Relaxed structures from a DFT study of Al(CH3)3Cl adsorbed on Al-terminated θ-CuAl2(001)

They can include metastable forms and reference structures, such as a clean host or a free molecule. Learned potentials proposed many of the starting structures, and made any amorphous part.

A slab (Al65C3ClCu24H9), relaxed in rev-vdW-DF2 with the first 48 atoms held:
102
Lattice="12.0884 0 0 0 12.0884 0 0 0 27.5" pbc="T T F"
Al 3.979 0.957 6
Al 10.023 0.957 6
Al 0.957 2.065 6
Al 7.001 2.065 6
Al 5.088 3.979 6
Al 11.132 3.979 6
Al 2.065 5.088 6
Al 8.11 5.088 6
Al 3.979 7.001 6
Al 10.023 7.001 6
Al 0.957 8.11 6
Al 7.001 8.11 6
Al 5.088 10.023 6
Al 11.132 10.023 6
Al 2.065 11.132 6
Al 8.11 11.132 6
Cu 0 0 7.218
Cu 6.044 0 7.218
Cu 3.022 3.022 7.218
Cu 9.066 3.022 7.218
Cu 0 6.044 7.218
Cu 6.044 6.044 7.218
Cu 3.022 9.066 7.218
Cu 9.066 9.066 7.218
Al 2.065 0.957 8.435
Al 8.11 0.957 8.435
Al 5.088 2.065 8.435
Al 11.132 2.065 8.435
Al 0.957 3.979 8.435
Al 7.001 3.979 8.435
Al 3.979 5.088 8.435
Al 10.023 5.088 8.435
Al 2.065 7.001 8.435
Al 8.11 7.001 8.435
Al 5.088 8.11 8.435
Al 11.132 8.11 8.435
Al 0.957 10.023 8.435
Al 7.001 10.023 8.435
Al 3.979 11.132 8.435
Al 10.023 11.132 8.435
Cu 0 0 9.653
Cu 6.044 0 9.653
Cu 3.022 3.022 9.653
Cu 9.066 3.022 9.653
Cu 0 6.044 9.653
Cu 6.044 6.044 9.653
Cu 3.022 9.066 9.653
Cu 9.066 9.066 9.653
Al 10.022 0.958 10.823
Al 0.986 2.084 10.843
Al 6.965 2.085 10.776
Al 5.064 3.961 10.841
Al 11.166 3.959 10.763
Al 8.114 5.087 10.82
Al 3.936 6.959 10.774
Al 10.009 6.988 10.816
Al 0.94 8.142 10.785
Al 7 8.103 10.82
Al 5.11 9.995 10.786
Al 11.139 10.032 10.819
Al 8.133 11.143 10.807
Al 2.115 11.182 10.77
Al 4.006 1.014 10.919
Al 2.04 5.035 10.902
Cu 12.077 0.033 12.126
Cu 9.066 3.019 12.094
Cu 6.063 6.022 12.128
Cu 0.001 6.08 12.107
Cu 3.03 9.077 12.084
Cu 9.072 9.063 12.132
Cu 6.057 12.054 12.089
Cu 3.028 3.022 12.394
Al 11.235 2.216 13.007
Al 6.904 3.846 13.015
Al 2.087 0.835 13.119
Al 8.113 0.944 13.085
Al 10.031 5.079 13.081
Al 3.967 5.218 13.102
Al 8.179 6.939 13.096
Al 2.095 7.037 13.052
Al 5.087 8.1 13.087
Al 11.206 8.203 13.074
Al 6.951 9.956 13.081
Al 0.984 10.061 13.095
Al 3.973 11.115 13.08
Al 9.97 11.184 13.099
Al 5.184 1.874 13.394
Al 0.899 4.179 13.384
Al 2.786 3.209 15.093
H 0.586 5.576 15.315
Cl 5.159 1.27 15.536
C 0.944 4.544 15.475
H 5.171 4.299 15.635
H 0.828 1.554 15.766
H 0.107 3.94 15.851
H 2.403 0.726 15.982
C 1.887 1.694 16.037
C 4.138 4.372 16.005
H 3.857 5.437 16.054
H 1.659 4.666 16.308
H 4.165 3.988 17.043
H 1.904 1.997 17.102

A slab (Al65C3ClCu24H9), relaxed in rev-vdW-DF2 with the first 48 atoms held:
102
Lattice="12.0884 0 0 0 12.0884 0 0 0 27.5" pbc="T T F"
Al 3.979 0.957 6
Al 10.023 0.957 6
Al 0.957 2.065 6
Al 7.001 2.065 6
Al 5.088 3.979 6
Al 11.132 3.979 6
Al 2.065 5.088 6
Al 8.11 5.088 6
Al 3.979 7.001 6
Al 10.023 7.001 6
Al 0.957 8.11 6
Al 7.001 8.11 6
Al 5.088 10.023 6
Al 11.132 10.023 6
Al 2.065 11.132 6
Al 8.11 11.132 6
Cu 0 0 7.218
Cu 6.044 0 7.218
Cu 3.022 3.022 7.218
Cu 9.066 3.022 7.218
Cu 0 6.044 7.218
Cu 6.044 6.044 7.218
Cu 3.022 9.066 7.218
Cu 9.066 9.066 7.218
Al 2.065 0.957 8.435
Al 8.11 0.957 8.435
Al 5.088 2.065 8.435
Al 11.132 2.065 8.435
Al 0.957 3.979 8.435
Al 7.001 3.979 8.435
Al 3.979 5.088 8.435
Al 10.023 5.088 8.435
Al 2.065 7.001 8.435
Al 8.11 7.001 8.435
Al 5.088 8.11 8.435
Al 11.132 8.11 8.435
Al 0.957 10.023 8.435
Al 7.001 10.023 8.435
Al 3.979 11.132 8.435
Al 10.023 11.132 8.435
Cu 0 0 9.653
Cu 6.044 0 9.653
Cu 3.022 3.022 9.653
Cu 9.066 3.022 9.653
Cu 0 6.044 9.653
Cu 6.044 6.044 9.653
Cu 3.022 9.066 9.653
Cu 9.066 9.066 9.653
Al 3.958 0.918 10.771
Al 10.036 0.945 10.822
Al 0.952 2.07 10.819
Al 6.992 2.067 10.821
Al 5.099 3.962 10.816
Al 11.144 3.967 10.81
Al 2.077 5.115 10.808
Al 8.124 5.102 10.818
Al 3.965 7.011 10.82
Al 10.023 6.999 10.831
Al 0.959 8.134 10.801
Al 6.983 8.128 10.795
Al 5.079 10.029 10.841
Al 11.166 10.012 10.793
Al 8.142 11.146 10.803
Al 2.056 11.106 10.884
Cu 9.066 3.019 12.128
Cu 3.026 3.051 12.107
Cu 6.04 6.028 12.122
Cu 12.083 6.049 12.117
Cu 9.097 9.061 12.113
Cu 0.051 12.074 12.149
Cu 6.071 12.071 12.122
Cu 3.027 9.122 12.178
Al 2.235 0.899 13.01
Al 11.27 8.227 13.034
Al 8.184 0.898 13.088
Al 5.075 2.039 13.107
Al 11.169 2.09 13.107
Al 6.936 3.904 13.083
Al 0.925 3.956 13.093
Al 9.977 5.13 13.094
Al 3.913 5.162 13.081
Al 2.055 7.028 13.117
Al 8.121 6.986 13.103
Al 5.137 8.123 13.091
Al 7.01 9.964 13.066
Al 10.053 11.134 13.105
Al 4.11 11.128 13.304
Al 1.022 10.1 13.434
H 1.824 11.423 15.277
C 1.403 10.421 15.461
H 2.089 9.58 15.631
Cl 4.666 10.883 15.742
H 0.482 10.403 16.053
H 2.557 1.532 16.426
Al 2.816 11.135 17.087
C 2.493 0.958 17.366
H 1.496 1.145 17.797
H 3.232 1.391 18.06
H 3.093 8.759 18.055
C 2.876 9.755 18.471
H 1.92 9.687 19.014
H 3.656 9.974 19.217

A slab (Al65C3ClCu24H9), relaxed in rev-vdW-DF2 with the first 48 atoms held:
102
Lattice="12.0884 0 0 0 12.0884 0 0 0 27.5" pbc="T T F"
Al 3.979 0.957 6
Al 10.023 0.957 6
Al 0.957 2.065 6
Al 7.001 2.065 6
Al 5.088 3.979 6
Al 11.132 3.979 6
Al 2.065 5.088 6
Al 8.11 5.088 6
Al 3.979 7.001 6
Al 10.023 7.001 6
Al 0.957 8.11 6
Al 7.001 8.11 6
Al 5.088 10.023 6
Al 11.132 10.023 6
Al 2.065 11.132 6
Al 8.11 11.132 6
Cu 0 0 7.218
Cu 6.044 0 7.218
Cu 3.022 3.022 7.218
Cu 9.066 3.022 7.218
Cu 0 6.044 7.218
Cu 6.044 6.044 7.218
Cu 3.022 9.066 7.218
Cu 9.066 9.066 7.218
Al 2.065 0.957 8.435
Al 8.11 0.957 8.435
Al 5.088 2.065 8.435
Al 11.132 2.065 8.435
Al 0.957 3.979 8.435
Al 7.001 3.979 8.435
Al 3.979 5.088 8.435
Al 10.023 5.088 8.435
Al 2.065 7.001 8.435
Al 8.11 7.001 8.435
Al 5.088 8.11 8.435
Al 11.132 8.11 8.435
Al 0.957 10.023 8.435
Al 7.001 10.023 8.435
Al 3.979 11.132 8.435
Al 10.023 11.132 8.435
Cu 0 0 9.653
Cu 6.044 0 9.653
Cu 3.022 3.022 9.653
Cu 9.066 3.022 9.653
Cu 0 6.044 9.653
Cu 6.044 6.044 9.653
Cu 3.022 9.066 9.653
Cu 9.066 9.066 9.653
Al 3.984 0.945 10.816
Al 9.988 0.944 10.769
Al 0.936 2.078 10.811
Al 5.112 3.953 10.792
Al 11.132 3.969 10.82
Al 2.077 5.101 10.819
Al 8.126 5.115 10.802
Al 3.972 6.996 10.82
Al 10.014 7.01 10.818
Al 0.942 8.123 10.811
Al 6.988 8.14 10.797
Al 5.109 10.023 10.809
Al 11.134 10.02 10.824
Al 2.086 11.145 10.808
Al 8.095 11.137 10.847
Al 7.016 2.048 10.86
Cu 0.015 0.001 12.11
Cu 3.004 3.023 12.119
Cu 9.047 3.04 12.126
Cu 0 6.042 12.129
Cu 6.044 6.068 12.11
Cu 3.024 9.067 12.12
Cu 9.056 9.115 12.142
Cu 6.097 0.009 12.179
Al 9.928 11.319 12.998
Al 2.11 0.914 13.088
Al 11.101 2.05 13.112
Al 5.093 2.116 13.088
Al 0.878 3.909 13.082
Al 6.941 3.984 13.065
Al 3.969 5.101 13.098
Al 9.972 5.15 13.089
Al 2.111 6.957 13.091
Al 8.124 7.021 13.097
Al 11.155 8.143 13.107
Al 5.165 8.199 13.052
Al 0.927 9.99 13.094
Al 3.975 11.152 13.098
Al 7.018 10.043 13.3
Al 8.074 1.105 13.374
H 8.208 10.59 14.955
H 6.431 10.926 15.439
Cl 7.831 1.592 15.663
C 7.39 10.451 15.694
H 7.281 9.404 16
H 10.624 11.547 16.067
Al 8.227 11.735 17.047
C 10.192 11.583 17.084
H 10.664 0.345 17.603
H 10.521 10.667 17.603
H 6.083 0.212 18.383
C 7.141 0.034 18.636
H 7.504 0.924 19.174
H 7.167 11.284 19.351

A slab (Al65C3ClCu24H9), relaxed in rev-vdW-DF2 with the first 48 atoms held:
102
Lattice="12.0884 0 0 0 12.0884 0 0 0 27.5" pbc="T T F"
Al 3.979 0.957 6
Al 10.023 0.957 6
Al 0.957 2.065 6
Al 7.001 2.065 6
Al 5.088 3.979 6
Al 11.132 3.979 6
Al 2.065 5.088 6
Al 8.11 5.088 6
Al 3.979 7.001 6
Al 10.023 7.001 6
Al 0.957 8.11 6
Al 7.001 8.11 6
Al 5.088 10.023 6
Al 11.132 10.023 6
Al 2.065 11.132 6
Al 8.11 11.132 6
Cu 0 0 7.218
Cu 6.044 0 7.218
Cu 3.022 3.022 7.218
Cu 9.066 3.022 7.218
Cu 0 6.044 7.218
Cu 6.044 6.044 7.218
Cu 3.022 9.066 7.218
Cu 9.066 9.066 7.218
Al 2.065 0.957 8.435
Al 8.11 0.957 8.435
Al 5.088 2.065 8.435
Al 11.132 2.065 8.435
Al 0.957 3.979 8.435
Al 7.001 3.979 8.435
Al 3.979 5.088 8.435
Al 10.023 5.088 8.435
Al 2.065 7.001 8.435
Al 8.11 7.001 8.435
Al 5.088 8.11 8.435
Al 11.132 8.11 8.435
Al 0.957 10.023 8.435
Al 7.001 10.023 8.435
Al 3.979 11.132 8.435
Al 10.023 11.132 8.435
Cu 0 0 9.653
Cu 6.044 0 9.653
Cu 3.022 3.022 9.653
Cu 9.066 3.022 9.653
Cu 0 6.044 9.653
Cu 6.044 6.044 9.653
Cu 3.022 9.066 9.653
Cu 9.066 9.066 9.653
Al 3.965 0.943 10.818
Al 10.009 0.924 10.803
Al 0.938 2.084 10.796
Al 6.999 2.075 10.821
Al 5.104 3.967 10.816
Al 11.125 3.987 10.842
Al 2.055 5.102 10.821
Al 8.149 5.108 10.769
Al 3.951 6.99 10.808
Al 0.933 8.107 10.801
Al 6.996 8.114 10.818
Al 5.099 10.011 10.811
Al 11.142 9.989 10.793
Al 2.067 11.132 10.831
Al 8.121 11.119 10.822
Al 10.049 7.01 10.884
Cu 6.047 0 12.128
Cu 3.038 3.027 12.122
Cu 9.084 2.995 12.122
Cu 6.014 6.04 12.107
Cu 9.081 9.015 12.148
Cu 3.018 9.071 12.116
Cu 0.005 12.058 12.113
Cu 12.032 6.04 12.178
Al 8.168 6.829 13.006
Al 0.841 9.886 13.035
Al 2.08 0.945 13.103
Al 8.168 0.883 13.088
Al 5.163 2.131 13.083
Al 11.191 2.056 13.066
Al 0.944 3.929 13.09
Al 7.027 3.991 13.107
Al 3.903 5.155 13.081
Al 2.037 7.013 13.119
Al 5.11 8.141 13.094
Al 6.976 9.985 13.107
Al 10.02 11.102 13.104
Al 3.936 11.178 13.094
Al 10.028 4.955 13.305
Al 11.056 8.046 13.434
H 9.72 7.245 15.257
C 10.717 7.67 15.46
H 11.556 6.988 15.649
Cl 10.281 4.406 15.743
H 10.72 8.593 16.049
H 7.495 6.472 16.315
Al 9.958 6.26 17.07
C 8.032 6.557 17.275
H 7.814 7.556 17.686
H 7.585 5.819 17.96
H 0.21 6.02 18.13
C 11.284 6.229 18.505
H 11.319 7.191 19.04
H 11.045 5.454 19.25

A slab (Al65C3ClCu24H9), relaxed in rev-vdW-DF2 with the first 48 atoms held:
102
Lattice="12.0884 0 0 0 12.0884 0 0 0 27.5" pbc="T T F"
Al 3.979 0.957 6
Al 10.023 0.957 6
Al 0.957 2.065 6
Al 7.001 2.065 6
Al 5.088 3.979 6
Al 11.132 3.979 6
Al 2.065 5.088 6
Al 8.11 5.088 6
Al 3.979 7.001 6
Al 10.023 7.001 6
Al 0.957 8.11 6
Al 7.001 8.11 6
Al 5.088 10.023 6
Al 11.132 10.023 6
Al 2.065 11.132 6
Al 8.11 11.132 6
Cu 0 0 7.218
Cu 6.044 0 7.218
Cu 3.022 3.022 7.218
Cu 9.066 3.022 7.218
Cu 0 6.044 7.218
Cu 6.044 6.044 7.218
Cu 3.022 9.066 7.218
Cu 9.066 9.066 7.218
Al 2.065 0.957 8.435
Al 8.11 0.957 8.435
Al 5.088 2.065 8.435
Al 11.132 2.065 8.435
Al 0.957 3.979 8.435
Al 7.001 3.979 8.435
Al 3.979 5.088 8.435
Al 10.023 5.088 8.435
Al 2.065 7.001 8.435
Al 8.11 7.001 8.435
Al 5.088 8.11 8.435
Al 11.132 8.11 8.435
Al 0.957 10.023 8.435
Al 7.001 10.023 8.435
Al 3.979 11.132 8.435
Al 10.023 11.132 8.435
Cu 0 0 9.653
Cu 6.044 0 9.653
Cu 3.022 3.022 9.653
Cu 9.066 3.022 9.653
Cu 0 6.044 9.653
Cu 6.044 6.044 9.653
Cu 3.022 9.066 9.653
Cu 9.066 9.066 9.653
Al 3.968 0.95 10.806
Al 10.014 0.944 10.816
Al 0.948 2.089 10.81
Al 6.984 2.082 10.81
Al 5.086 3.98 10.84
Al 11.145 3.979 10.817
Al 2.068 5.115 10.786
Al 8.117 5.098 10.806
Al 3.951 6.998 10.786
Al 10.01 6.99 10.813
Al 0.966 8.101 10.842
Al 6.977 8.118 10.81
Al 5.087 10.01 10.817
Al 11.16 9.995 10.787
Al 2.076 11.145 10.813
Al 8.122 11.14 10.816
Cu 0.007 0.017 12.118
Cu 3.029 3.047 12.128
Cu 9.073 3.015 12.122
Cu 6.019 6.038 12.128
Cu 0.004 6.076 12.146
Cu 2.99 9.062 12.146
Cu 9.049 9.058 12.118
Cu 6.051 12.082 12.122
Al 3.797 5.269 13.016
Al 2.106 0.947 13.093
Al 8.154 0.912 13.09
Al 5.122 2.089 13.1
Al 11.191 2.125 13.086
Al 6.977 3.945 13.101
Al 0.951 3.997 13.11
Al 9.985 5.112 13.091
Al 8.12 6.96 13.093
Al 5.07 8.115 13.11
Al 11.134 8.173 13.092
Al 0.894 10.023 13.093
Al 6.941 9.964 13.086
Al 10.011 11.143 13.086
Al 3.953 11.17 13.092
Al 1.919 7.149 13.411
H 10.646 7.315 15.456
H 1.729 10.512 15.454
Cl 1.798 7.272 15.697
H 9.941 8.945 15.673
H 0.091 11.201 15.668
C 10.556 8.168 16.161
C 0.874 10.596 16.159
Al 0.237 8.822 16.822
H 9.954 7.77 16.998
H 1.266 11.206 16.993
C 0.712 8.355 18.676
H 0.527 7.293 18.903
H 1.769 8.562 18.904
H 0.11 8.944 19.389

A slab (Al65C3ClCu24H9), relaxed in rev-vdW-DF2 with the first 48 atoms held:
102
Lattice="12.0884 0 0 0 12.0884 0 0 0 27.5" pbc="T T F"
Al 3.979 0.957 6
Al 10.023 0.957 6
Al 0.957 2.065 6
Al 7.001 2.065 6
Al 5.088 3.979 6
Al 11.132 3.979 6
Al 2.065 5.088 6
Al 8.11 5.088 6
Al 3.979 7.001 6
Al 10.023 7.001 6
Al 0.957 8.11 6
Al 7.001 8.11 6
Al 5.088 10.023 6
Al 11.132 10.023 6
Al 2.065 11.132 6
Al 8.11 11.132 6
Cu 0 0 7.218
Cu 6.044 0 7.218
Cu 3.022 3.022 7.218
Cu 9.066 3.022 7.218
Cu 0 6.044 7.218
Cu 6.044 6.044 7.218
Cu 3.022 9.066 7.218
Cu 9.066 9.066 7.218
Al 2.065 0.957 8.435
Al 8.11 0.957 8.435
Al 5.088 2.065 8.435
Al 11.132 2.065 8.435
Al 0.957 3.979 8.435
Al 7.001 3.979 8.435
Al 3.979 5.088 8.435
Al 10.023 5.088 8.435
Al 2.065 7.001 8.435
Al 8.11 7.001 8.435
Al 5.088 8.11 8.435
Al 11.132 8.11 8.435
Al 0.957 10.023 8.435
Al 7.001 10.023 8.435
Al 3.979 11.132 8.435
Al 10.023 11.132 8.435
Cu 0 0 9.653
Cu 6.044 0 9.653
Cu 3.022 3.022 9.653
Cu 9.066 3.022 9.653
Cu 0 6.044 9.653
Cu 6.044 6.044 9.653
Cu 3.022 9.066 9.653
Cu 9.066 9.066 9.653
Al 3.961 0.942 10.788
Al 10.005 0.942 10.805
Al 0.947 2.083 10.82
Al 11.138 3.962 10.816
Al 2.092 5.095 10.806
Al 8.124 5.105 10.789
Al 3.972 6.976 10.802
Al 10.014 6.993 10.805
Al 0.948 8.119 10.818
Al 6.983 8.118 10.821
Al 5.104 10.016 10.817
Al 11.138 10.015 10.812
Al 2.073 11.14 10.804
Al 8.123 11.148 10.806
Al 6.983 2.083 10.852
Al 5.059 4.006 10.899
Cu 0.01 0.005 12.114
Cu 6.07 0.014 12.132
Cu 9.05 2.999 12.13
Cu 3.022 3.054 12.146
Cu 6.01 6.041 12.147
Cu 12.082 6.046 12.118
Cu 3.019 9.076 12.116
Cu 9.059 9.055 12.116
Al 2.177 6.896 12.988
Al 9.981 11.172 13.048
Al 2.099 0.932 13.092
Al 5.082 2.07 13.063
Al 11.146 2.082 13.104
Al 0.905 3.945 13.088
Al 6.992 3.982 13.064
Al 9.992 5.106 13.093
Al 8.133 6.964 13.093
Al 11.159 8.145 13.095
Al 5.112 8.154 13.092
Al 0.921 9.996 13.095
Al 6.979 10.002 13.103
Al 3.961 11.164 13.092
Al 8.133 0.936 13.243
Al 4.07 4.989 13.48
Al 6.275 2.781 15.549
C 3.933 5.104 15.481
Cl 7.942 1.156 15.589
H 2.865 4.972 15.728
H 4.213 6.132 15.769
H 4.812 0.715 16.117
H 3.758 2.152 16.075
H 8.283 4.322 16.13
H 4.495 4.421 16.13
H 6.798 5.308 16.105
C 4.756 1.788 16.358
C 7.21 4.325 16.375
H 4.848 1.886 17.455
H 7.12 4.216 17.471
